Relaxed structures: Pm-3m SrTiO3(100) on I-42d ZnSnP2(110)

6 cells of SrTiO3(100) on 2 of ZnSnP2(110), with [010] along [1-10]; the film is strained by +2.0% and −3.6% in the plane and +0.7% along its normal. The learned potential PET-MAD placed the film on the substrate, for up to three pairs of terminations. DFT then relaxed up to 6 Å on each side of the interface, with the rest of the substrate held and the rest of the film rigid, and the same atoms of each slab alone.

The interface (90 O, 48 P, 24 Sn, 30 Sr, 30 Ti and 24 Zn atoms), relaxed in r2SCAN+rVV10:
246
Lattice="4.5909 6.5062 0 -9.2205 6.5062 0 0 0 56" pbc="T T F"
P 1.235 3.892 6.596
P -1.08 10.398 6.596
P -1.019 0.788 6.66
P -3.334 7.294 6.66
Sn -5.507 6.217 7.221
Sn 1.399 6.217 7.221
Zn -0.829 3.083 7.254
Zn -3.144 9.589 7.254
Zn 2.241 3.29 8.692
P -2.381 3.985 8.748
Zn -0.074 9.797 8.692
P -4.696 10.491 8.748
Sn -9.19 6.495 8.807
Sn -2.284 6.495 8.807
P -6.864 7.426 8.918
P 0.041 7.426 8.918
P -5.707 4.122 10.707
P 1.199 4.122 10.707
Sn -1.162 3.244 10.823
Zn -5.755 6.502 10.833
Zn 1.151 6.502 10.833
Sn -3.476 9.75 10.823
P -3.501 7.238 10.906
P 3.405 7.238 10.906
P -6.97 7.248 12.719
P -0.065 7.248 12.719
Zn 0 0 12.806
Sn -4.61 3.253 12.806
Sn 2.296 3.253 12.806
Zn -2.315 6.506 12.806
P -2.26 4.138 12.893
P -4.575 10.644 12.893
P -1.102 0.884 14.71
P -3.417 7.391 14.71
Zn -1.157 3.253 14.797
Sn -5.768 6.506 14.797
Sn 1.138 6.506 14.797
Zn -3.472 9.759 14.797
P 1.093 3.995 14.884
P -1.222 10.502 14.884
P -2.36 3.995 16.701
P -4.675 10.502 16.701
Sn 0 0 16.788
Zn -4.61 3.253 16.788
Zn 2.296 3.253 16.788
Sn -2.315 6.506 16.788
P -6.87 7.391 16.875
P 0.036 7.391 16.875
P -5.713 4.138 18.691
P 1.193 4.138 18.691
Sn -1.157 3.253 18.778
Zn -5.768 6.506 18.778
Zn 1.138 6.506 18.778
Sn -3.472 9.759 18.778
P -3.518 7.248 18.865
P 3.388 7.248 18.865
P -6.97 7.248 20.682
P -0.065 7.248 20.682
Zn 0 0 20.769
Sn -4.61 3.253 20.769
Sn 2.296 3.253 20.769
Zn -2.315 6.506 20.769
P -2.26 4.138 20.856
P -4.575 10.644 20.856
P -1.102 0.884 22.673
P -3.417 7.391 22.673
Zn -1.157 3.253 22.76
P 1.093 3.995 22.847
Sn -5.768 6.506 22.76
Sn 1.138 6.506 22.76
Zn -3.472 9.759 22.76
P -1.222 10.502 22.847
P -2.366 3.975 24.654
Zn -6.9 9.745 24.715
P -4.655 10.485 24.663
Sn -4.618 12.996 24.724
Zn -4.63 3.276 24.799
Sn -2.325 6.489 24.757
P 0.026 7.398 24.838
P -6.859 7.382 24.85
P 1.192 4.154 26.611
Sn -1.147 3.215 26.729
Sn -3.395 9.754 26.726
P -5.663 4.159 26.771
Zn -5.811 6.511 26.811
Zn 1.091 6.536 26.772
P 3.365 7.21 26.792
P -3.542 7.246 26.856
Zn -8.921 6.314 28.277
Sn -6.675 9.464 28.299
Zn -1.975 6.387 28.378
P -2.17 4.102 28.79
P 0.127 7.161 28.776
Sn 0.094 9.632 28.824
P -6.858 7.123 28.921
P -4.496 10.542 28.878
O -5.08 3.607 30.66
O -2.44 6.52 31.604
Sr -2.784 9.328 31.625
O 0.754 4.284 31.665
Sr -5.102 6.003 31.652
O 3.165 7.475 31.67
O -5.45 8.705 31.68
O -3.295 11.989 31.698
Sr 1.101 1.609 31.781
Sr -1.878 3.816 31.79
Sr 3.421 4.91 31.797
Sr 0.331 6.926 31.761
O 1.377 8.681 33.237
O -1.577 10.795 33.364
O -3.548 4.813 33.491
Ti -7.719 5.451 33.55
Ti -2.364 6.562 33.455
Ti 3.014 7.6 33.528
O -1.231 8.16 33.465
Ti -5.412 8.703 33.525
O -0.475 2.704 33.617
Ti 0.735 4.337 33.552
O -0.855 5.407 33.569
O 1.831 5.956 33.608
O -6.605 7.026 33.596
O -4.282 10.271 33.622
O 2.224 3.22 33.687
O -3.945 7.529 33.658
Ti -0.058 9.785 33.726
O 4.509 6.478 33.771
O -0.053 9.731 35.519
Sr 1.108 1.633 35.584
Sr -1.904 3.844 35.605
O 0.676 4.354 35.582
Sr 3.395 4.875 35.589
Sr -5.041 6.059 35.589
O -2.354 6.5 35.562
Sr 0.308 6.973 35.604
O 2.883 7.662 35.56
O -5.435 8.662 35.6
Sr -2.83 9.192 35.591
O -3.063 11.864 35.576
O -0.444 2.712 37.523
O 2.241 3.254 37.523
Ti 0.704 4.338 37.523
O -3.517 4.881 37.523
O -0.833 5.423 37.523
O 1.852 5.965 37.523
Ti -2.369 6.507 37.523
O 4.536 6.507 37.523
O -6.591 7.049 37.523
O -3.906 7.592 37.523
Ti 3 7.592 37.523
O -1.222 8.134 37.523
Ti -5.443 8.676 37.523
O 1.463 8.676 37.523
Ti -0.074 9.76 37.523
O -4.295 10.303 37.523
O -1.611 10.845 37.523
Ti -3.147 11.929 37.523
Sr 1.093 1.628 39.488
Sr -1.98 3.796 39.488
O 0.704 4.338 39.488
Sr 3.389 4.881 39.488
Sr -5.054 5.965 39.488
O -2.369 6.507 39.488
Sr 0.315 7.049 39.488
O 3 7.592 39.488
O -5.443 8.676 39.488
Sr -2.758 9.218 39.488
O -0.074 9.76 39.488
O -3.147 11.929 39.488
O -0.444 2.712 41.453
O 2.241 3.254 41.453
Ti 0.704 4.338 41.453
O -3.517 4.881 41.453
O -0.833 5.423 41.453
O 1.852 5.965 41.453
Ti -2.369 6.507 41.453
O 4.536 6.507 41.453
O -6.591 7.049 41.453
O -3.906 7.592 41.453
Ti 3 7.592 41.453
O -1.222 8.134 41.453
Ti -5.443 8.676 41.453
O 1.463 8.676 41.453
Ti -0.074 9.76 41.453
O -4.295 10.303 41.453
O -1.611 10.845 41.453
Ti -3.147 11.929 41.453
Sr 1.093 1.628 43.418
Sr -1.98 3.796 43.418
O 0.704 4.338 43.418
Sr 3.389 4.881 43.418
Sr -5.054 5.965 43.418
O -2.369 6.507 43.418
Sr 0.315 7.049 43.418
O 3 7.592 43.418
O -5.443 8.676 43.418
Sr -2.758 9.218 43.418
O -0.074 9.76 43.418
O -3.147 11.929 43.418
O 0.014 0.095 45.379
O -3.06 2.264 45.379
O -0.398 2.77 45.369
O 2.309 3.348 45.379
Ti 0.658 4.279 45.358
O -6.133 4.433 45.379
O -3.472 4.939 45.369
O -0.764 5.517 45.379
O 1.897 6.023 45.369
Ti -2.416 6.447 45.358
O -6.545 7.107 45.369
Ti 2.953 7.532 45.358
O -3.838 7.686 45.379
O -1.176 8.192 45.369
Ti -5.489 8.616 45.358
Ti -0.12 9.7 45.358
O -4.25 10.36 45.369
Ti -3.194 11.869 45.358
O -1.565 1.121 47.336
O -4.638 3.289 47.336
O 0.73 4.374 47.336
O -7.712 5.458 47.336
O -2.343 6.542 47.336
O -5.417 8.711 47.336
Sr 1.055 1.576 47.419
Sr -2.019 3.745 47.419
Sr 3.35 4.829 47.419
Sr -5.093 5.914 47.419
Sr 0.276 6.998 47.419
Sr -2.797 9.167 47.419
O -0.388 2.785 49.184
Ti 0.646 4.258 49.193
O -3.461 4.953 49.184
O 1.908 6.038 49.184
Ti -2.428 6.427 49.193
O -6.535 7.122 49.184
Ti 2.941 7.511 49.193
O -1.165 8.206 49.184
Ti -5.501 8.595 49.193
Ti -0.132 9.68 49.193
O -4.239 10.375 49.184
Ti -3.206 11.849 49.193
O 0.007 0.084 49.421
O -3.066 2.253 49.421
O 2.303 3.337 49.421
O -6.14 4.421 49.421
O -0.771 5.506 49.421
O -3.844 7.674 49.421

The strained slab of Pm-3m SrTiO3(100) alone (90 O, 30 Sr and 30 Ti atoms), relaxed in r2SCAN+rVV10:
150
Lattice="4.5909 6.5062 0 -9.2205 6.5062 0 0 0 32" pbc="T T F"
O 0.695 4.311 7.105
O -2.379 6.478 7.105
O 2.99 7.562 7.105
O -5.454 8.648 7.105
O -0.084 9.732 7.105
O -3.157 11.902 7.105
Sr 1.116 1.649 7.3
Sr -1.957 3.819 7.3
Sr 3.411 4.903 7.3
Sr -5.031 5.987 7.3
Sr 0.339 7.073 7.299
Sr -2.734 9.241 7.3
Ti -1.562 1.115 9.024
Ti -4.635 3.284 9.024
Ti 0.733 4.368 9.023
Ti -7.71 5.452 9.024
Ti -2.34 6.537 9.024
Ti -5.414 8.705 9.023
O -0.461 2.675 9.059
O 2.208 3.194 9.078
O -3.535 4.844 9.06
O -0.866 5.362 9.078
O 1.835 5.928 9.06
O 4.504 6.448 9.078
O -6.607 7.012 9.06
O -3.939 7.532 9.077
O -1.238 8.096 9.059
O 1.43 8.616 9.076
O -4.313 10.266 9.059
O -1.644 10.784 9.077
O 0.701 4.321 11.037
O -2.372 6.49 11.037
O 2.997 7.575 11.036
O -5.445 8.659 11.037
O -0.077 9.743 11.036
O -3.15 11.912 11.037
Sr 1.106 1.633 11.078
Sr -1.967 3.802 11.079
Sr 3.401 4.885 11.079
Sr -5.041 5.971 11.079
Sr 0.328 7.054 11.079
Sr -2.747 9.223 11.079
O -0.441 2.703 12.989
O 2.244 3.245 12.989
Ti 0.707 4.33 12.989
O -3.514 4.872 12.989
O -0.83 5.414 12.989
O 1.855 5.956 12.989
Ti -2.366 6.498 12.989
O 4.539 6.498 12.989
O -6.588 7.04 12.989
O -3.903 7.583 12.989
Ti 3.003 7.583 12.989
O -1.219 8.125 12.989
Ti -5.44 8.667 12.989
O 1.466 8.667 12.989
Ti -0.071 9.751 12.989
O -4.292 10.293 12.989
O -1.608 10.836 12.989
Ti -3.144 11.92 12.989
Sr 1.096 1.619 14.954
Sr -1.977 3.787 14.954
O 0.707 4.33 14.954
Sr 3.392 4.872 14.954
Sr -5.051 5.956 14.954
O -2.366 6.498 14.954
Sr 0.318 7.04 14.954
O 3.003 7.583 14.954
O -5.44 8.667 14.954
Sr -2.755 9.209 14.954
O -0.071 9.751 14.954
O -3.144 11.92 14.954
O -0.441 2.703 16.919
O 2.244 3.245 16.919
Ti 0.707 4.33 16.919
O -3.514 4.872 16.919
O -0.83 5.414 16.919
O 1.855 5.956 16.919
Ti -2.366 6.498 16.919
O 4.539 6.498 16.919
O -6.588 7.04 16.919
O -3.903 7.583 16.919
Ti 3.003 7.583 16.919
O -1.219 8.125 16.919
Ti -5.44 8.667 16.919
O 1.466 8.667 16.919
Ti -0.071 9.751 16.919
O -4.292 10.293 16.919
O -1.608 10.836 16.919
Ti -3.144 11.92 16.919
Sr 1.096 1.619 18.884
Sr -1.977 3.787 18.884
O 0.707 4.33 18.884
Sr 3.392 4.872 18.884
Sr -5.051 5.956 18.884
O -2.366 6.498 18.884
Sr 0.318 7.04 18.884
O 3.003 7.583 18.884
O -5.44 8.667 18.884
Sr -2.755 9.209 18.884
O -0.071 9.751 18.884
O -3.144 11.92 18.884
O 0.017 0.086 20.845
O -3.057 2.255 20.845
O -0.395 2.761 20.835
O 2.312 3.339 20.845
Ti 0.661 4.269 20.825
O -6.13 4.424 20.845
O -3.469 4.93 20.835
O -0.761 5.508 20.845
O 1.9 6.014 20.835
Ti -2.413 6.438 20.825
O -6.542 7.098 20.835
Ti 2.956 7.523 20.825
O -3.835 7.677 20.845
O -1.173 8.183 20.835
Ti -5.486 8.607 20.825
Ti -0.117 9.691 20.825
O -4.247 10.351 20.835
Ti -3.191 11.86 20.825
O -1.562 1.112 22.803
O -4.636 3.28 22.803
O 0.733 4.365 22.803
O -7.709 5.449 22.803
O -2.34 6.533 22.803
O -5.414 8.702 22.803
Sr 1.058 1.567 22.885
Sr -2.016 3.736 22.885
Sr 3.353 4.82 22.885
Sr -5.09 5.905 22.885
Sr 0.279 6.989 22.885
Sr -2.794 9.158 22.885
O -0.384 2.776 24.65
Ti 0.649 4.249 24.659
O -3.458 4.944 24.65
O 1.911 6.029 24.65
Ti -2.425 6.418 24.659
O -6.531 7.113 24.65
Ti 2.944 7.502 24.659
O -1.162 8.197 24.65
Ti -5.498 8.586 24.659
Ti -0.129 9.671 24.659
O -4.236 10.366 24.65
Ti -3.203 11.84 24.659
O 0.01 0.075 24.887
O -3.063 2.244 24.887
O 2.306 3.328 24.887
O -6.137 4.412 24.887
O -0.768 5.497 24.887
O -3.841 7.665 24.887

The interface (90 O, 48 P, 24 Sn, 30 Sr, 30 Ti and 24 Zn atoms), relaxed in r2SCAN+rVV10:
246
Lattice="4.5909 6.5062 0 -9.2205 6.5062 0 0 0 56" pbc="T T F"
P 1.235 3.892 6.816
P -1.08 10.398 6.816
P -1.019 0.788 6.88
P -3.334 7.294 6.88
Sn -5.507 6.217 7.441
Sn 1.399 6.217 7.441
Zn -0.829 3.083 7.474
Zn -3.144 9.589 7.474
Zn 2.241 3.29 8.912
Zn -0.074 9.797 8.912
P -2.381 3.985 8.967
Sn -9.19 6.495 9.027
Sn -2.284 6.495 9.027
P -4.696 10.491 8.967
P -6.864 7.426 9.138
P 0.041 7.426 9.138
P -5.707 4.122 10.927
P 1.199 4.122 10.927
Sn -1.162 3.244 11.043
Sn -3.476 9.75 11.043
Zn -5.755 6.502 11.053
Zn 1.151 6.502 11.053
P -3.501 7.238 11.126
P 3.405 7.238 11.126
P -6.97 7.248 12.939
P -0.065 7.248 12.939
Zn 0 0 13.026
Sn -4.61 3.253 13.026
Sn 2.296 3.253 13.026
Zn -2.315 6.506 13.026
P -2.26 4.138 13.113
P -4.575 10.644 13.113
P -1.102 0.884 14.93
P -3.417 7.391 14.93
Zn -1.157 3.253 15.017
Sn -5.768 6.506 15.017
Sn 1.138 6.506 15.017
Zn -3.472 9.759 15.017
P 1.093 3.995 15.104
P -1.222 10.502 15.104
P -2.36 3.995 16.92
P -4.675 10.502 16.92
Sn 0 0 17.007
Zn -4.61 3.253 17.007
Zn 2.296 3.253 17.007
Sn -2.315 6.506 17.007
P -6.87 7.391 17.095
P 0.036 7.391 17.095
P -5.713 4.138 18.911
P 1.193 4.138 18.911
Sn -1.157 3.253 18.998
Zn -5.768 6.506 18.998
Zn 1.138 6.506 18.998
Sn -3.472 9.759 18.998
P -3.518 7.248 19.085
P 3.388 7.248 19.085
P -6.97 7.248 20.902
P -0.065 7.248 20.902
Zn 0 0 20.989
Sn -4.61 3.253 20.989
Sn 2.296 3.253 20.989
Zn -2.315 6.506 20.989
P -2.26 4.138 21.076
P -4.575 10.644 21.076
P -1.102 0.884 22.892
P -3.417 7.391 22.892
Zn -1.157 3.253 22.98
Sn -5.768 6.506 22.98
Sn 1.138 6.506 22.98
Zn -3.472 9.759 22.98
P 1.093 3.995 23.067
P -1.222 10.502 23.067
P -4.745 10.528 24.817
P -2.293 3.946 24.931
Sn -2.279 6.47 24.938
Zn 0.039 9.712 24.931
Zn 2.236 3.302 25.032
Sn 4.559 6.518 24.979
P -6.922 7.439 25.021
P 0.088 7.341 25.11
P -5.82 4.223 26.692
Zn -5.873 6.572 26.923
P -3.637 7.282 26.883
Sn -3.538 9.77 26.861
Sn -1.056 3.226 27.046
P 1.299 4.096 27.092
Zn 1.168 6.467 27.099
P 3.434 7.207 27.158
Zn -2.194 6.482 28.448
Sn 0.022 9.644 28.495
Zn -8.81 6.299 28.675
P -2.397 4.22 28.927
P -0.114 7.269 28.941
P -6.676 7.036 29.05
Sn -6.704 9.512 29.108
P -4.377 10.506 29.101
O 1.608 3.555 30.846
O -4.233 5.288 31.33
O -1.876 8.634 31.407
Ti -5.597 6.576 31.517
Ti -0.224 7.654 31.544
O -1.056 3.226 31.648
Ti -2.524 4.433 31.579
O 1.167 6.318 31.588
O -4.574 8.043 31.573
O 0.834 9.097 31.597
Ti -3.303 9.833 31.551
O -2.327 11.326 31.611
O -0.691 0.522 31.653
Ti 0.473 2.149 31.68
Ti 2.831 5.529 31.698
O -1.543 5.921 31.664
O -5.046 10.76 31.674
O -7.258 7.547 31.835
Sr -5.255 3.831 33.371
Sr -2.96 7.111 33.418
Sr -2.236 1.723 33.487
O 0.55 2.401 33.488
O -2.714 4.331 33.5
Sr 0.038 4.967 33.489
O 2.637 5.298 33.497
Sr -8.27 5.932 33.481
O -5.58 6.395 33.499
O -0.344 7.589 33.497
Sr -5.989 9.189 33.464
O -3.366 9.69 33.485
O -1.134 3.158 35.446
O -1.47 5.897 35.448
Ti -5.621 6.551 35.435
O 3.877 7.003 35.377
O -7.284 7.504 35.398
O -4.959 10.787 35.435
Ti 0.528 2.253 35.49
O 1.595 3.761 35.549
Ti -2.579 4.404 35.468
O -4.179 5.361 35.542
Ti 2.804 5.479 35.492
O 1.184 6.448 35.461
Ti -0.276 7.66 35.456
O -4.59 8.103 35.457
O -1.926 8.56 35.488
O 0.788 9.183 35.469
Ti -3.332 9.805 35.458
O -2.252 11.322 35.455
Sr -2.21 1.634 37.419
O 0.474 2.176 37.419
Sr -5.284 3.802 37.419
O -2.599 4.344 37.419
Sr 0.085 4.887 37.419
O 2.77 5.429 37.419
Sr -8.357 5.971 37.419
O -5.673 6.513 37.419
Sr -2.988 7.055 37.419
O -0.304 7.598 37.419
Sr -6.062 9.224 37.419
O -3.377 9.766 37.419
O -0.674 0.549 39.384
Ti 0.474 2.176 39.384
O -3.747 2.718 39.384
O -1.063 3.26 39.384
O 1.622 3.802 39.384
Ti -2.599 4.344 39.384
O -6.821 4.887 39.384
O -4.136 5.429 39.384
Ti 2.77 5.429 39.384
O -1.452 5.971 39.384
Ti -5.673 6.513 39.384
O 1.233 6.513 39.384
O -7.21 7.598 39.384
Ti -0.304 7.598 39.384
O -4.525 8.14 39.384
O -1.841 8.682 39.384
Ti -3.377 9.766 39.384
O -4.914 10.851 39.384
Sr -2.21 1.634 41.349
O 0.474 2.176 41.349
Sr -5.284 3.802 41.349
O -2.599 4.344 41.349
Sr 0.085 4.887 41.349
O 2.77 5.429 41.349
Sr -8.357 5.971 41.349
O -5.673 6.513 41.349
Sr -2.988 7.055 41.349
O -0.304 7.598 41.349
Sr -6.062 9.224 41.349
O -3.377 9.766 41.349
O -0.674 0.549 43.314
Ti 0.474 2.176 43.314
O -3.747 2.718 43.314
O -1.063 3.26 43.314
O 1.622 3.802 43.314
Ti -2.599 4.344 43.314
O -6.821 4.887 43.314
O -4.136 5.429 43.314
Ti 2.77 5.429 43.314
O -1.452 5.971 43.314
Ti -5.673 6.513 43.314
O 1.233 6.513 43.314
O -7.21 7.598 43.314
Ti -0.304 7.598 43.314
O -4.525 8.14 43.314
O -1.841 8.682 43.314
Ti -3.377 9.766 43.314
O -4.914 10.851 43.314
Sr -2.206 1.642 45.22
Sr -5.279 3.811 45.22
Sr 0.09 4.895 45.22
Sr -8.353 5.979 45.22
Sr -2.984 7.064 45.22
Sr -6.057 9.232 45.22
O 0.471 2.171 45.259
O -2.602 4.34 45.259
O 2.767 5.424 45.259
O -5.676 6.508 45.259
O -0.306 7.593 45.259
O -3.38 9.762 45.259
O -0.681 0.538 47.244
O -3.754 2.707 47.244
O -1.075 3.24 47.22
O 1.615 3.791 47.244
O -6.828 4.876 47.244
O -4.149 5.409 47.22
O -1.459 5.96 47.244
O 1.22 6.493 47.22
O -7.222 7.578 47.22
O -4.533 8.129 47.244
O -1.853 8.662 47.22
O -4.927 10.831 47.22
Ti 0.485 2.193 47.278
Ti -2.588 4.362 47.278
Ti 2.781 5.446 47.278
Ti -5.662 6.531 47.278
Ti -0.293 7.615 47.278
Ti -3.366 9.784 47.278
Sr -2.202 1.65 48.994
Sr -5.276 3.819 48.994
Sr 0.093 4.903 48.994
Sr -8.349 5.987 48.994
Sr -2.98 7.072 48.994
Sr -6.054 9.24 48.994
O 0.469 2.167 49.19
O -2.604 4.336 49.19
O 2.765 5.42 49.19
O -5.678 6.505 49.19
O -0.309 7.589 49.19
O -3.382 9.758 49.19

The strained slab of Pm-3m SrTiO3(100) alone (90 O, 30 Sr and 30 Ti atoms), relaxed in r2SCAN+rVV10:
150
Lattice="4.5909 6.5062 0 -9.2205 6.5062 0 0 0 32" pbc="T T F"
O -1.125 3.178 7.117
O -4.198 5.347 7.118
O 1.172 6.432 7.119
O -7.271 7.517 7.118
O -1.902 8.601 7.117
O -4.976 10.769 7.117
Ti 0.527 2.258 7.333
Ti -2.547 4.427 7.333
Ti 2.822 5.511 7.333
Ti -5.62 6.596 7.333
Ti -0.252 7.68 7.333
Ti -3.325 9.849 7.333
O 1.565 3.728 7.353
O -1.508 5.897 7.353
O 3.86 6.981 7.353
O -4.582 8.066 7.353
O 0.787 9.15 7.353
O -2.286 11.319 7.353
Sr -2.178 1.688 9.103
Sr -5.251 3.857 9.104
Sr 0.118 4.941 9.103
Sr -8.325 6.025 9.104
Sr -2.956 7.109 9.104
Sr -6.029 9.278 9.104
O 0.446 2.143 9.191
O -2.627 4.311 9.191
O 2.743 5.396 9.191
O -5.701 6.48 9.191
O -0.332 7.565 9.191
O -3.405 9.734 9.191
Ti 0.513 2.239 11.171
O -1.132 3.168 11.154
O 1.577 3.749 11.167
Ti -2.56 4.408 11.171
O -4.204 5.34 11.153
Ti 2.809 5.492 11.171
O -1.494 5.916 11.167
O 1.166 6.425 11.153
Ti -5.634 6.577 11.171
O 3.875 7 11.167
O -7.277 7.508 11.154
Ti -0.265 7.661 11.171
O -4.569 8.085 11.167
O -1.91 8.591 11.154
O 0.799 9.17 11.167
Ti -3.338 9.829 11.171
O -4.983 10.76 11.154
O -2.273 11.338 11.167
Sr -2.213 1.636 13.117
O 0.471 2.178 13.117
Sr -5.287 3.805 13.117
O -2.603 4.347 13.117
Sr 0.082 4.889 13.117
O 2.767 5.431 13.117
Sr -8.361 5.973 13.117
O -5.676 6.516 13.117
Sr -2.991 7.058 13.117
O -0.307 7.6 13.117
Sr -6.065 9.226 13.117
O -3.38 9.769 13.117
O -0.677 0.552 15.082
Ti 0.471 2.178 15.082
O -3.75 2.72 15.082
O -1.066 3.262 15.082
O 1.619 3.805 15.082
Ti -2.603 4.347 15.082
O -6.824 4.889 15.082
O -4.139 5.431 15.082
Ti 2.767 5.431 15.082
O -1.455 5.973 15.082
Ti -5.676 6.516 15.082
O 1.23 6.516 15.082
O -7.213 7.6 15.082
Ti -0.307 7.6 15.082
O -4.528 8.142 15.082
O -1.844 8.684 15.082
Ti -3.38 9.769 15.082
O -4.917 10.853 15.082
Sr -2.213 1.636 17.047
O 0.471 2.178 17.047
Sr -5.287 3.805 17.047
O -2.603 4.347 17.047
Sr 0.082 4.889 17.047
O 2.767 5.431 17.047
Sr -8.361 5.973 17.047
O -5.676 6.516 17.047
Sr -2.991 7.058 17.047
O -0.307 7.6 17.047
Sr -6.065 9.226 17.047
O -3.38 9.769 17.047
O -0.677 0.552 19.012
Ti 0.471 2.178 19.012
O -3.75 2.72 19.012
O -1.066 3.262 19.012
O 1.619 3.805 19.012
Ti -2.603 4.347 19.012
O -6.824 4.889 19.012
O -4.139 5.431 19.012
Ti 2.767 5.431 19.012
O -1.455 5.973 19.012
Ti -5.676 6.516 19.012
O 1.23 6.516 19.012
O -7.213 7.6 19.012
Ti -0.307 7.6 19.012
O -4.528 8.142 19.012
O -1.844 8.684 19.012
Ti -3.38 9.769 19.012
O -4.917 10.853 19.012
Sr -2.209 1.644 20.919
Sr -5.282 3.813 20.919
Sr 0.086 4.897 20.919
Sr -8.356 5.982 20.919
Sr -2.987 7.066 20.919
Sr -6.06 9.235 20.919
O 0.468 2.174 20.957
O -2.605 4.342 20.957
O 2.764 5.427 20.957
O -5.679 6.511 20.957
O -0.31 7.595 20.957
O -3.383 9.764 20.957
O -0.684 0.541 22.942
O -3.758 2.709 22.942
O -1.078 3.243 22.918
O 1.611 3.794 22.942
O -6.831 4.878 22.942
O -4.152 5.412 22.918
O -1.462 5.963 22.942
O 1.217 6.496 22.918
O -7.225 7.58 22.918
O -4.536 8.131 22.942
O -1.857 8.665 22.918
O -4.93 10.833 22.918
Ti 0.482 2.196 22.976
Ti -2.591 4.364 22.976
Ti 2.778 5.449 22.976
Ti -5.665 6.533 22.976
Ti -0.296 7.617 22.976
Ti -3.369 9.786 22.976
Sr -2.205 1.652 24.692
Sr -5.279 3.821 24.692
Sr 0.09 4.905 24.692
Sr -8.352 5.99 24.692
Sr -2.983 7.074 24.692
Sr -6.057 9.243 24.692
O 0.466 2.169 24.888
O -2.607 4.338 24.888
O 2.762 5.423 24.888
O -5.681 6.507 24.888
O -0.312 7.591 24.888
O -3.385 9.76 24.888
